Relaxed structures from a DFT study of these cases:
- (1-ethyl-1,4-cyclohexadiene)(ethylbenzene)ruthenium adsorbed on a full inhibitor layer of acetic acid (bound by AcOH → C2H3O2* + ½ H2; 7.6 per nm²) on bare Ru(0001)
- the reaction [C2H3O2]* + Ru(PhEt)(Et-chd) → [C2H3O2]Ru(PhEt)* + Et-chd (Ru(PhEt)(Et-chd) = (1-ethyl-1,4-cyclohexadiene)(ethylbenzene)ruthenium) at a full inhibitor layer of acetic acid (bound by AcOH → C2H3O2* + ½ H2; 7.6 per nm²) on bare Ru(0001)
- the reaction Ru(PhEt)(Et-chd) → Ru(PhEt)* + Et-chd* (Ru(PhEt)(Et-chd) = (1-ethyl-1,4-cyclohexadiene)(ethylbenzene)ruthenium) at a full inhibitor layer of acetic acid (bound by AcOH → C2H3O2* + ½ H2; 7.6 per nm²) on bare Ru(0001)
- (1-ethyl-1,4-cyclohexadiene)(ethylbenzene)ruthenium adsorbed on a full inhibitor layer of acetic acid (bound by AcOH → C2H3O2* + ½ H2; 7.6 per nm²), less one molecule per cell, on bare Ru(0001)
- the reaction [C2H3O2]* + Ru(PhEt)(Et-chd) → [C2H3O2]Ru(PhEt)* + Et-chd (Ru(PhEt)(Et-chd) = (1-ethyl-1,4-cyclohexadiene)(ethylbenzene)ruthenium) at a full inhibitor layer of acetic acid (bound by AcOH → C2H3O2* + ½ H2; 7.6 per nm²), less one molecule per cell, on bare Ru(0001)
- the reaction Ru(PhEt)(Et-chd) → Ru(PhEt)* + Et-chd* (Ru(PhEt)(Et-chd) = (1-ethyl-1,4-cyclohexadiene)(ethylbenzene)ruthenium) at a full inhibitor layer of acetic acid (bound by AcOH → C2H3O2* + ½ H2; 7.6 per nm²), less one molecule per cell, on bare Ru(0001)

They can include metastable forms and reference structures, such as a clean host or a free molecule. Learned potentials proposed many of the starting structures, and made any amorphous part.

A slab (C40H58O24Ru101), relaxed in r2SCAN+rVV10 with the first 50 atoms held:
223
Lattice="13.485 0 0 -6.7425 11.6784 0 0 0 32.5" pbc="T T F"
Ru 0 1.557 6
Ru 2.697 1.557 6
Ru 5.394 1.557 6
Ru 8.091 1.557 6
Ru 10.788 1.557 6
Ru -1.349 3.893 6
Ru 1.348 3.893 6
Ru 4.045 3.893 6
Ru 6.742 3.893 6
Ru 9.439 3.893 6
Ru -2.697 6.229 6
Ru 0 6.229 6
Ru 2.697 6.229 6
Ru 5.394 6.229 6
Ru 8.091 6.229 6
Ru -4.046 8.564 6
Ru -1.349 8.564 6
Ru 1.348 8.564 6
Ru 4.045 8.564 6
Ru 6.742 8.564 6
Ru -5.394 10.9 6
Ru -2.697 10.9 6
Ru 0 10.9 6
Ru 2.697 10.9 6
Ru 5.394 10.9 6
Ru 1.348 0.779 8.126
Ru 4.045 0.779 8.126
Ru 6.742 0.779 8.126
Ru 9.439 0.779 8.126
Ru 12.136 0.779 8.126
Ru 0 3.114 8.126
Ru 2.697 3.114 8.126
Ru 5.394 3.114 8.126
Ru 8.091 3.114 8.126
Ru 10.788 3.114 8.126
Ru -1.349 5.45 8.126
Ru 1.348 5.45 8.126
Ru 4.045 5.45 8.126
Ru 6.742 5.45 8.126
Ru 9.439 5.45 8.126
Ru -2.697 7.786 8.126
Ru 0 7.786 8.126
Ru 2.697 7.786 8.126
Ru 5.394 7.786 8.126
Ru 8.091 7.786 8.126
Ru -4.046 10.121 8.126
Ru -1.349 10.121 8.126
Ru 1.348 10.121 8.126
Ru 4.045 10.121 8.126
Ru 6.742 10.121 8.126
Ru 0.004 1.562 10.246
Ru 1.35 3.897 10.25
Ru 4.05 3.888 10.243
Ru 2.687 6.226 10.24
Ru 5.39 6.224 10.246
Ru 4.044 8.568 10.243
Ru 2.703 1.55 10.255
Ru 5.4 1.554 10.261
Ru 8.091 1.555 10.257
Ru 10.791 1.561 10.261
Ru -1.349 3.893 10.256
Ru 6.748 3.895 10.259
Ru 9.443 3.888 10.266
Ru -2.705 6.229 10.253
Ru -0.005 6.231 10.251
Ru 8.092 6.221 10.254
Ru -4.043 8.56 10.254
Ru -1.35 8.567 10.257
Ru 1.35 8.566 10.252
Ru 6.748 8.567 10.251
Ru -5.403 10.894 10.262
Ru -2.696 10.9 10.263
Ru -0.005 10.899 10.26
Ru 2.696 10.905 10.257
Ru 5.401 10.906 10.25
Ru 5.393 7.781 12.235
Ru 1.353 0.751 12.284
Ru 4.076 0.795 12.309
Ru 6.776 0.752 12.302
Ru 9.485 0.795 12.312
Ru 12.144 0.778 12.284
Ru 0.037 3.114 12.29
Ru 2.679 3.121 12.281
Ru 5.395 3.094 12.29
Ru 8.097 3.12 12.296
Ru 10.823 3.139 12.31
Ru -1.371 5.446 12.285
Ru 4.036 5.444 12.262
Ru 9.398 5.438 12.312
Ru 1.334 5.482 12.289
Ru 6.684 5.473 12.308
Ru -2.694 7.795 12.297
Ru 0.022 7.775 12.287
Ru 2.735 7.801 12.283
Ru 8.085 7.784 12.278
Ru -4.065 10.146 12.304
Ru -1.369 10.095 12.308
Ru 1.338 10.135 12.293
Ru 4.047 10.103 12.276
Ru 6.725 10.071 12.312
O 1.392 0.586 14.337
O 12.024 0.747 14.323
O 5.336 2.922 14.346
O 0.265 3.103 14.35
O 2.506 3.153 14.337
O 8.123 3.283 14.34
O -1.455 5.334 14.342
O 4.093 5.459 14.3
O 0.175 7.641 14.343
O 7.979 7.835 14.321
O -2.633 7.948 14.35
O 4.012 9.931 14.339
O 6.939 0.561 14.362
O 9.778 0.842 14.39
O 4.227 0.971 14.392
O 11.014 3.338 14.4
O 9.129 5.295 14.383
O 6.324 5.622 14.426
O 1.295 5.699 14.353
O 2.996 7.94 14.375
O 6.653 9.646 14.415
O -1.49 9.884 14.371
O 1.263 10.268 14.365
O -4.174 10.363 14.398
C 10.92 0.811 14.927
C 4.822 1.936 14.942
C 1.389 3.112 14.919
C -1.94 4.343 14.946
C 8.547 4.315 14.928
C 5.173 5.527 14.938
C 0.784 6.701 14.92
C 7.299 8.692 14.939
C -2.075 8.915 14.933
C 3.511 8.945 14.935
C 0.712 11.245 14.94
C -4.763 11.334 14.947
C 11.016 0.841 16.425
C 4.963 1.942 16.438
C 1.4 3.104 16.415
C 8.351 4.329 16.417
C -1.884 4.408 16.447
C 5.005 5.571 16.433
C 0.894 6.788 16.414
C 7.248 8.501 16.432
C -2.084 8.905 16.434
C 3.589 8.973 16.437
C 0.648 11.23 16.439
C -4.812 11.406 16.446
H 7.344 3.978 16.627
H 6.675 7.597 16.639
H 11.85 1.484 16.702
H 6.019 2.071 16.677
H 4.2 4.895 16.716
H 4.686 6.577 16.71
H 0.976 7.832 16.711
H 4.631 9.089 16.733
H -0.391 11.327 16.745
H 7.942 0.407 16.833
H 2.533 0.573 16.773
H 0.57 2.511 16.796
H 2.34 2.717 16.795
H 1.295 4.128 16.774
H -0.841 4.431 16.759
H -2.361 5.333 16.773
H 8.513 5.324 16.827
H 1.759 6.227 16.764
H -2.792 8.165 16.803
H 8.26 8.328 16.798
H -1.083 8.654 16.786
H 3.048 9.845 16.801
H -2.332 9.898 16.808
H 1.053 10.304 16.838
H 4.498 11.514 16.781
H -5.842 11.595 16.753
H 4.595 1.018 16.877
H 10.091 1.193 16.879
H 4.42 2.79 16.856
H 9.042 3.621 16.877
H 11.115 3.553 16.905
H -0.008 6.375 16.868
H 3.171 8.074 16.877
H 6.801 9.352 16.938
H -4.439 10.496 16.905
H 5.921 5.331 16.966
H -0.879 2.422 18.697
H -2.022 4.516 19.408
H 4.276 5.122 19.426
C 3.294 4.668 19.483
C 0.829 4.904 19.535
C 2.131 5.484 19.522
H -0.038 5.55 19.513
H 2.231 6.563 19.498
H 4.03 2.637 19.62
C 3.156 3.277 19.596
C 0.675 3.51 19.648
C 1.858 2.713 19.742
C -0.669 2.835 19.692
H 1.755 1.642 19.879
C -1.828 3.719 20.128
H 10.742 3.132 20.217
H -0.59 1.972 20.361
H -1.619 4.178 21.097
Ru 2.038 4.22 21.32
H 2.601 1.108 22.312
H 4.209 1.819 22.386
H 3.567 6.206 22.604
H 1.069 6.519 22.629
C 3.255 1.741 22.921
H 0.577 2.441 22.935
C 2.912 5.394 22.905
C 1.509 5.57 22.918
C 2.644 3.106 23.063
C 1.235 3.295 23.083
H 4.523 4.074 23.461
H -0.362 4.678 23.506
C 3.464 4.222 23.687
C 0.703 4.565 23.713
H 3.952 0.098 24.171
C 3.491 1.081 24.281
H 2.549 0.959 24.82
H 3.368 4.312 24.783
H 0.837 4.63 24.807
H 4.151 1.691 24.902

A slab (C40H58O24Ru101), relaxed in r2SCAN+rVV10 with the first 50 atoms held:
223
Lattice="13.485 0 0 -6.7425 11.6784 0 0 0 32.5" pbc="T T F"
Ru 0 1.557 6
Ru 2.697 1.557 6
Ru 5.394 1.557 6
Ru 8.091 1.557 6
Ru 10.788 1.557 6
Ru -1.349 3.893 6
Ru 1.348 3.893 6
Ru 4.045 3.893 6
Ru 6.742 3.893 6
Ru 9.439 3.893 6
Ru -2.697 6.229 6
Ru 0 6.229 6
Ru 2.697 6.229 6
Ru 5.394 6.229 6
Ru 8.091 6.229 6
Ru -4.046 8.564 6
Ru -1.349 8.564 6
Ru 1.348 8.564 6
Ru 4.045 8.564 6
Ru 6.742 8.564 6
Ru -5.394 10.9 6
Ru -2.697 10.9 6
Ru 0 10.9 6
Ru 2.697 10.9 6
Ru 5.394 10.9 6
Ru 1.348 0.779 8.126
Ru 4.045 0.779 8.126
Ru 6.742 0.779 8.126
Ru 9.439 0.779 8.126
Ru 12.136 0.779 8.126
Ru 0 3.114 8.126
Ru 2.697 3.114 8.126
Ru 5.394 3.114 8.126
Ru 8.091 3.114 8.126
Ru 10.788 3.114 8.126
Ru -1.349 5.45 8.126
Ru 1.348 5.45 8.126
Ru 4.045 5.45 8.126
Ru 6.742 5.45 8.126
Ru 9.439 5.45 8.126
Ru -2.697 7.786 8.126
Ru 0 7.786 8.126
Ru 2.697 7.786 8.126
Ru 5.394 7.786 8.126
Ru 8.091 7.786 8.126
Ru -4.046 10.121 8.126
Ru -1.349 10.121 8.126
Ru 1.348 10.121 8.126
Ru 4.045 10.121 8.126
Ru 6.742 10.121 8.126
Ru 0.004 1.561 10.248
Ru 4.05 3.888 10.248
Ru 2.688 6.223 10.242
Ru 5.388 6.223 10.247
Ru 4.045 8.569 10.241
Ru 6.748 8.566 10.25
Ru 5.399 10.908 10.25
Ru 2.701 1.552 10.255
Ru 5.4 1.555 10.258
Ru 8.09 1.556 10.256
Ru 10.792 1.561 10.26
Ru -1.348 3.893 10.256
Ru 1.351 3.896 10.253
Ru 6.747 3.894 10.261
Ru 9.442 3.888 10.266
Ru -2.705 6.23 10.252
Ru -0.003 6.231 10.252
Ru 8.091 6.221 10.254
Ru -4.044 8.559 10.254
Ru -1.35 8.567 10.257
Ru 1.349 8.567 10.25
Ru -5.402 10.895 10.259
Ru -2.696 10.898 10.26
Ru -0.005 10.898 10.26
Ru 2.696 10.905 10.256
Ru 5.392 7.782 12.233
Ru 1.353 0.749 12.286
Ru 4.074 0.792 12.297
Ru 6.775 0.751 12.3
Ru 9.485 0.796 12.305
Ru 12.143 0.779 12.29
Ru 0.037 3.114 12.292
Ru 2.679 3.119 12.289
Ru 5.395 3.09 12.295
Ru 8.098 3.122 12.301
Ru 10.824 3.14 12.309
Ru -1.369 5.446 12.282
Ru 4.038 5.444 12.271
Ru 9.4 5.441 12.309
Ru 1.336 5.481 12.295
Ru 6.685 5.471 12.304
Ru -2.693 7.795 12.298
Ru 0.023 7.775 12.286
Ru 2.733 7.802 12.275
Ru 8.083 7.785 12.282
Ru -4.065 10.144 12.3
Ru -1.367 10.094 12.309
Ru 1.337 10.135 12.296
Ru 4.046 10.104 12.277
Ru 6.726 10.075 12.303
O 1.398 0.577 14.343
O 12.016 0.753 14.337
O -1.449 5.337 14.335
O 4.113 5.456 14.322
O 0.183 7.648 14.34
O 7.948 7.848 14.333
O 3.006 7.924 14.349
O -2.63 7.952 14.349
O 4.023 9.916 14.346
O 6.956 0.575 14.357
O 9.771 0.848 14.372
O 4.226 0.941 14.366
O 5.337 2.889 14.361
O 0.261 3.099 14.353
O 2.502 3.14 14.355
O 8.13 3.301 14.351
O 11.014 3.343 14.397
O 9.141 5.311 14.375
O 6.348 5.599 14.412
O 1.299 5.705 14.366
O 6.651 9.682 14.387
O -1.483 9.887 14.375
O 1.282 10.284 14.371
O -4.168 10.353 14.386
C 10.906 0.82 14.928
C 4.842 1.882 14.934
C 1.381 3.104 14.929
C -1.932 4.345 14.94
C 8.558 4.337 14.93
C 5.206 5.486 14.942
C 0.798 6.716 14.924
C 7.266 8.718 14.93
C -2.078 8.923 14.934
C 3.55 8.906 14.924
C -4.747 11.325 14.944
C 0.788 11.295 14.94
C 10.945 0.855 16.429
C 5.003 1.795 16.426
C 1.375 3.117 16.429
C -1.868 4.416 16.438
C 8.373 4.375 16.42
C 5.101 5.373 16.438
C 0.92 6.837 16.416
C 7.14 8.548 16.418
C 3.664 8.845 16.42
C -2.109 8.914 16.436
C -4.747 11.396 16.443
C 0.869 11.353 16.438
H 6.377 7.792 16.61
H 2.715 0.476 16.75
H 4.96 0.756 16.746
H 5.958 2.232 16.711
H 7.362 4.048 16.651
H 5.095 4.313 16.687
H -0.828 4.538 16.733
H 1.014 7.886 16.69
H 1.01 0.027 16.79
H 7.533 0.702 16.78
H 11.889 1.283 16.761
H 10.099 1.419 16.818
H 0.491 2.615 16.816
H 2.272 2.652 16.826
H 1.364 4.159 16.752
H -2.421 5.298 16.764
H 8.549 5.376 16.808
H 4.154 5.796 16.77
H 1.783 6.281 16.78
H 3.766 7.816 16.754
H 8.081 8.179 16.826
H -2.912 8.27 16.791
H -1.158 8.523 16.8
H 4.507 9.44 16.764
H -2.232 9.928 16.814
H 1.81 10.929 16.776
H 4.138 11.512 16.806
H 4.207 2.352 16.922
H 11.215 3.522 16.906
H 9.061 3.67 16.886
H 5.939 5.84 16.949
H 0.011 6.449 16.88
H 2.749 9.242 16.857
H 6.841 9.472 16.904
H -4.465 10.446 16.886
H 0.051 10.766 16.86
H 3.073 4.687 18.564
H 0.678 5.33 18.751
H 4.957 7.088 18.864
H -1.538 5.597 19.003
H 3.173 8.832 19.049
H 7.193 8.111 19.323
C 2.58 4.684 19.529
H 5.927 9.333 19.454
C 1.224 5.033 19.636
H -0.856 7.113 19.595
C -1.458 6.247 19.876
C 5.245 7.314 19.896
C 6.313 8.411 19.896
H -2.463 6.597 20.114
H 0.922 8.51 20.051
C 3.153 8.842 20.14
H 5.662 6.393 20.317
H 3.438 9.858 20.469
H 4.367 4.121 20.635
C 3.311 4.352 20.704
C 4.031 7.727 20.679
C 1.815 8.362 20.651
C 0.586 5.093 20.906
H 6.631 8.639 20.916
C -0.853 5.516 21.066
Ru 2.419 6.334 21.062
H -1.452 4.623 21.285
C 2.65 4.268 21.958
H -0.922 6.145 21.959
C 1.715 8.112 22.042
C 1.306 4.651 22.061
C 3.924 7.484 22.073
H 0.745 8.056 22.525
H 4.706 6.927 22.582
H 3.203 3.978 22.842
C 2.964 8.344 22.868
H 0.809 4.645 23.024
H 3.262 9.402 22.967
H 2.836 7.941 23.874

A slab (C32H46O24Ru101), relaxed in r2SCAN+rVV10 with the first 50 atoms held:
203
Lattice="13.485 0 0 -6.7425 11.6784 0 0 0 32.5" pbc="T T F"
Ru 0 1.557 6
Ru 2.697 1.557 6
Ru 5.394 1.557 6
Ru 8.091 1.557 6
Ru 10.788 1.557 6
Ru -1.349 3.893 6
Ru 1.348 3.893 6
Ru 4.045 3.893 6
Ru 6.742 3.893 6
Ru 9.439 3.893 6
Ru -2.697 6.229 6
Ru 0 6.229 6
Ru 2.697 6.229 6
Ru 5.394 6.229 6
Ru 8.091 6.229 6
Ru -4.046 8.564 6
Ru -1.349 8.564 6
Ru 1.348 8.564 6
Ru 4.045 8.564 6
Ru 6.742 8.564 6
Ru -5.394 10.9 6
Ru -2.697 10.9 6
Ru 0 10.9 6
Ru 2.697 10.9 6
Ru 5.394 10.9 6
Ru 1.348 0.779 8.126
Ru 4.045 0.779 8.126
Ru 6.742 0.779 8.126
Ru 9.439 0.779 8.126
Ru 12.136 0.779 8.126
Ru 0 3.114 8.126
Ru 2.697 3.114 8.126
Ru 5.394 3.114 8.126
Ru 8.091 3.114 8.126
Ru 10.788 3.114 8.126
Ru -1.349 5.45 8.126
Ru 1.348 5.45 8.126
Ru 4.045 5.45 8.126
Ru 6.742 5.45 8.126
Ru 9.439 5.45 8.126
Ru -2.697 7.786 8.126
Ru 0 7.786 8.126
Ru 2.697 7.786 8.126
Ru 5.394 7.786 8.126
Ru 8.091 7.786 8.126
Ru -4.046 10.121 8.126
Ru -1.349 10.121 8.126
Ru 1.348 10.121 8.126
Ru 4.045 10.121 8.126
Ru 6.742 10.121 8.126
Ru 0.006 1.564 10.246
Ru 4.05 3.888 10.248
Ru 2.688 6.225 10.246
Ru 4.045 8.564 10.246
Ru 6.75 8.562 10.229
Ru 5.398 10.91 10.247
Ru 2.703 1.553 10.257
Ru 5.4 1.554 10.26
Ru 8.092 1.554 10.257
Ru 10.79 1.562 10.259
Ru -1.348 3.893 10.257
Ru 1.351 3.897 10.253
Ru 6.747 3.894 10.258
Ru 9.441 3.892 10.268
Ru -2.705 6.228 10.259
Ru -0.004 6.23 10.253
Ru 5.388 6.224 10.25
Ru 8.095 6.224 10.268
Ru -4.041 8.553 10.26
Ru -1.352 8.565 10.26
Ru 1.35 8.566 10.254
Ru -5.398 10.901 10.252
Ru -2.696 10.898 10.26
Ru -0.003 10.897 10.26
Ru 2.697 10.904 10.258
Ru 5.414 7.795 12.237
Ru 1.354 0.748 12.285
Ru 6.776 0.749 12.3
Ru 4.071 0.789 12.305
Ru 9.489 0.792 12.312
Ru 12.145 0.78 12.278
Ru 0.037 3.113 12.293
Ru 2.679 3.12 12.288
Ru 5.393 3.089 12.295
Ru 8.096 3.116 12.293
Ru 10.822 3.138 12.309
Ru -1.37 5.444 12.287
Ru 4.038 5.445 12.272
Ru 9.395 5.443 12.325
Ru 1.336 5.48 12.294
Ru 6.686 5.464 12.308
Ru -2.697 7.792 12.308
Ru 0.023 7.774 12.291
Ru 2.732 7.803 12.288
Ru 8.056 7.806 12.282
Ru -4.07 10.137 12.292
Ru -1.368 10.096 12.305
Ru 1.34 10.134 12.297
Ru 4.057 10.1 12.276
Ru 6.731 10.078 12.261
O 7.006 8.631 14.049
O 1.365 0.533 14.349
O 12.042 0.731 14.317
O 8.128 3.244 14.34
O -1.46 5.33 14.345
O 4.111 5.475 14.321
O 4.115 9.885 14.346
O 6.952 0.568 14.36
O 9.796 0.816 14.393
O 4.213 0.941 14.386
O 5.324 2.893 14.356
O 0.259 3.085 14.358
O 2.499 3.131 14.357
O 11.016 3.329 14.404
O 9.125 5.259 14.412
O 6.347 5.597 14.418
O 1.293 5.69 14.363
O 0.174 7.634 14.354
O -2.61 7.958 14.373
O 2.97 7.958 14.374
O -1.486 9.904 14.374
O -4.257 10.274 14.388
O 1.29 10.282 14.373
C 10.939 0.774 14.927
C 4.818 1.898 14.94
C 1.38 3.076 14.931
C -1.95 4.341 14.948
C 8.573 4.253 14.945
C 5.197 5.525 14.946
C 0.771 6.685 14.93
C -2.049 8.934 14.947
C 3.537 8.934 14.937
C -4.82 11.256 14.948
C 0.77 11.281 14.942
C 7.126 8.623 15.334
H -4.446 7.712 15.38
H 7.709 6.673 15.793
C 8.1 7.68 15.933
O 6.407 9.381 16.028
C 11.051 0.796 16.421
C 4.963 1.871 16.436
C 1.38 3.017 16.432
C 8.413 4.209 16.441
C -1.899 4.415 16.449
C 5.09 5.518 16.447
C 0.846 6.743 16.43
C -2.041 8.945 16.45
C 3.569 8.923 16.435
C -4.854 11.296 16.448
C 0.794 11.322 16.443
H 11.57 1.713 16.7
H 5.984 2.153 16.692
H 7.348 4.242 16.663
H 4.062 5.729 16.736
H 4.376 8.174 16.741
H 4.937 11.638 16.744
H 2.668 0.3 16.79
H 7.8 0.648 16.772
H 4.743 0.882 16.831
H 0.485 2.51 16.787
H 2.264 2.499 16.791
H 8.796 3.256 16.808
H 1.4 4.038 16.821
H -0.871 4.249 16.766
H 5.356 4.527 16.813
H -2.2 5.415 16.763
H 1.768 6.279 16.775
H 0.792 7.777 16.762
H -1.011 8.859 16.792
H -2.435 9.899 16.804
H 3.756 9.932 16.824
H 1.496 10.593 16.84
H -0.207 11.095 16.811
H -5.822 11.673 16.776
H 10.08 0.755 16.91
H 4.285 2.601 16.88
H 10.95 3.67 16.915
H 8.914 5.038 16.934
H -0.005 6.208 16.851
H 5.764 6.25 16.898
H -2.628 8.122 16.851
H 2.657 8.517 16.857
H -4.68 10.309 16.868
H 8.24 7.891 16.991
Ru 5.575 9.113 17.907
H -0.638 1.128 18.569
H -5.2 9.087 18.985
H -5.261 11.465 19.047
H 7.15 6.859 19.098
C 6.595 7.765 19.307
C 7.236 9.037 19.26
C -0.122 1.14 19.53
H 0.56 1.992 19.54
H 4.66 6.799 19.526
C 5.207 7.733 19.561
C 6.579 10.26 19.617
C -6.098 11.521 19.746
C 4.512 8.953 19.79
H 3.435 8.932 19.902
C 5.194 10.199 19.863
H 4.631 11.101 20.068
H 12.619 1.307 20.31
H -5.646 11.527 20.747

A slab (C32H46O24Ru101, net moment 0.7 μB), relaxed in r2SCAN+rVV10 with the first 50 atoms held:
203
Lattice="13.485 0 0 -6.7425 11.6784 0 0 0 32.5" pbc="T T F"
Ru 0 1.557 6
Ru 2.697 1.557 6
Ru 5.394 1.557 6
Ru 8.091 1.557 6
Ru 10.788 1.557 6
Ru -1.349 3.893 6
Ru 1.348 3.893 6
Ru 4.045 3.893 6
Ru 6.742 3.893 6
Ru 9.439 3.893 6
Ru -2.697 6.229 6
Ru 0 6.229 6
Ru 2.697 6.229 6
Ru 5.394 6.229 6
Ru 8.091 6.229 6
Ru -4.046 8.564 6
Ru -1.349 8.564 6
Ru 1.348 8.564 6
Ru 4.045 8.564 6
Ru 6.742 8.564 6
Ru -5.394 10.9 6
Ru -2.697 10.9 6
Ru 0 10.9 6
Ru 2.697 10.9 6
Ru 5.394 10.9 6
Ru 1.348 0.779 8.126
Ru 4.045 0.779 8.126
Ru 6.742 0.779 8.126
Ru 9.439 0.779 8.126
Ru 12.136 0.779 8.126
Ru 0 3.114 8.126
Ru 2.697 3.114 8.126
Ru 5.394 3.114 8.126
Ru 8.091 3.114 8.126
Ru 10.788 3.114 8.126
Ru -1.349 5.45 8.126
Ru 1.348 5.45 8.126
Ru 4.045 5.45 8.126
Ru 6.742 5.45 8.126
Ru 9.439 5.45 8.126
Ru -2.697 7.786 8.126
Ru 0 7.786 8.126
Ru 2.697 7.786 8.126
Ru 5.394 7.786 8.126
Ru 8.091 7.786 8.126
Ru -4.046 10.121 8.126
Ru -1.349 10.121 8.126
Ru 1.348 10.121 8.126
Ru 4.045 10.121 8.126
Ru 6.742 10.121 8.126
Ru 0.006 1.564 10.246
Ru 4.05 3.888 10.248
Ru 2.688 6.225 10.246
Ru 5.388 6.224 10.249
Ru 4.044 8.564 10.246
Ru 6.75 8.562 10.23
Ru 5.398 10.91 10.247
Ru 2.703 1.552 10.257
Ru 5.4 1.554 10.261
Ru 8.092 1.554 10.257
Ru 10.79 1.562 10.259
Ru -1.348 3.893 10.258
Ru 1.351 3.897 10.253
Ru 6.747 3.894 10.258
Ru 9.441 3.892 10.268
Ru -2.706 6.228 10.26
Ru -0.004 6.23 10.254
Ru 8.095 6.225 10.269
Ru -4.041 8.553 10.261
Ru -1.352 8.564 10.261
Ru 1.35 8.566 10.254
Ru -5.397 10.9 10.252
Ru -2.696 10.897 10.261
Ru -0.003 10.897 10.261
Ru 2.697 10.904 10.258
Ru 5.412 7.794 12.235
Ru 1.354 0.748 12.285
Ru 6.776 0.749 12.299
Ru 4.071 0.789 12.305
Ru 9.489 0.792 12.312
Ru 12.145 0.781 12.278
Ru 0.037 3.112 12.293
Ru 2.679 3.12 12.289
Ru 5.393 3.088 12.295
Ru 8.096 3.115 12.292
Ru 10.822 3.138 12.31
Ru -1.37 5.444 12.287
Ru 4.038 5.444 12.272
Ru 9.395 5.443 12.326
Ru 1.336 5.479 12.294
Ru 6.687 5.465 12.307
Ru -2.697 7.792 12.308
Ru 0.023 7.774 12.292
Ru 2.732 7.802 12.286
Ru 8.056 7.806 12.283
Ru -4.07 10.136 12.293
Ru -1.367 10.096 12.306
Ru 1.341 10.134 12.298
Ru 4.058 10.101 12.276
Ru 6.73 10.079 12.261
O 7.016 8.628 14.072
O 12.043 0.731 14.319
O 8.127 3.241 14.341
O -1.46 5.332 14.346
O 4.113 5.473 14.325
O 1.365 0.531 14.353
O 6.953 0.568 14.362
O 9.797 0.818 14.397
O 4.213 0.939 14.387
O 5.324 2.892 14.36
O 0.258 3.085 14.36
O 2.499 3.13 14.36
O 11.017 3.33 14.407
O 9.124 5.256 14.417
O 6.349 5.603 14.422
O 1.295 5.689 14.365
O 0.177 7.634 14.358
O -2.609 7.958 14.377
O 2.978 7.956 14.381
O -1.484 9.904 14.376
O 4.115 9.889 14.354
O -4.256 10.273 14.393
O 1.294 10.283 14.379
C 10.94 0.775 14.927
C 4.818 1.895 14.941
C 1.379 3.075 14.932
C 8.573 4.248 14.946
C -1.949 4.343 14.949
C 5.199 5.524 14.947
C 0.775 6.685 14.931
C -2.046 8.934 14.948
C 3.542 8.934 14.936
C 0.775 11.283 14.944
C -4.819 11.255 14.95
C 7.136 8.605 15.347
H -4.435 7.7 15.379
H 7.728 6.66 15.81
C 8.117 7.669 15.943
O 6.404 9.352 16.053
C 11.054 0.794 16.423
C 4.965 1.864 16.438
C 1.378 3.018 16.434
C 8.413 4.198 16.444
C 5.094 5.507 16.449
C 0.857 6.743 16.432
C 3.57 8.918 16.443
C 0.802 11.333 16.446
C -1.899 4.421 16.451
C -2.035 8.946 16.452
C -4.85 11.298 16.452
H 11.543 1.727 16.704
H 5.981 2.159 16.696
H 7.348 4.227 16.665
H 4.073 5.744 16.743
H 4.969 11.657 16.737
H 0.928 0.004 16.78
H 2.678 0.296 16.79
H 7.795 0.664 16.769
H 4.759 0.869 16.827
H 0.482 2.512 16.789
H 2.261 2.499 16.794
H 8.798 3.244 16.806
H 1.398 4.039 16.822
H -0.871 4.252 16.769
H 5.328 4.503 16.802
H -2.196 5.424 16.761
H 1.789 6.292 16.771
H 0.79 7.776 16.766
H 4.285 8.108 16.751
H -1.003 8.862 16.792
H -2.429 9.899 16.808
H 3.84 9.912 16.828
H 1.516 10.617 16.846
H -0.194 11.093 16.818
H 10.086 0.721 16.915
H 4.274 2.58 16.886
H 10.947 3.681 16.919
H 8.914 5.025 16.94
H 0.017 6.196 16.859
H 5.795 6.208 16.906
H -2.618 8.12 16.855
H 2.615 8.615 16.858
H -4.68 10.309 16.872
H 8.273 7.884 16.998
Ru 5.595 9.091 17.923
H 12.814 1.048 18.57
H 7.189 6.807 19.039
H -5.178 9.046 18.978
H -5.275 11.421 19.055
C 6.63 7.701 19.287
C 7.261 8.98 19.259
C -0.16 1.068 19.533
H 0.507 1.931 19.545
H 4.718 6.699 19.507
C 5.25 7.641 19.562
C 6.588 10.187 19.629
C 4.539 8.845 19.814
C -6.114 11.464 19.753
H 3.463 8.807 19.937
C 5.202 10.099 19.886
H 4.625 10.993 20.085
H 12.575 1.224 20.311
H -5.665 11.478 20.756
